Relaxed crystal structures

NaAg2 (Fd-3m), relaxed in PBE:
{"group": "Fd-3m", "origin": 2, "cell": {"a": 8.018}, "sites": [["Na", "8b", 0.375, 0.375, 0.375], ["Ag", "16c", 0, 0, 0]]}

KAg (Pm-3m), relaxed in PBE:
{"group": "Pm-3m", "cell": {"a": 4.127}, "sites": [["K", "1a", 0, 0, 0], ["Ag", "1b", 0.5, 0.5, 0.5]]}

Cs3Ag2Au (Immm), relaxed in PBE:
{"group": "Immm", "cell": {"a": 5.385, "b": 16.226, "c": 7.63}, "sites": [["Au", "2a", 0, 0, 0], ["Ag", "4g", 0, 0.3313, 0], ["Cs", "2c", 0.5, 0.5, 0], ["Cs", "4h", 0, 0.3412, 0.5]]}

CsRb2Ag3Bi2 (R-3m), relaxed in PBE:
{"group": "R-3m", "cell": {"a": 6.625, "c": 23.709}, "sites": [["Rb", "6c", 0, 0, 0.084], ["Cs", "3b", 0, 0, 0.5], ["Ag", "9e", 0.5, 0, 0], ["Bi", "6c", 0, 0, 0.2459]]}
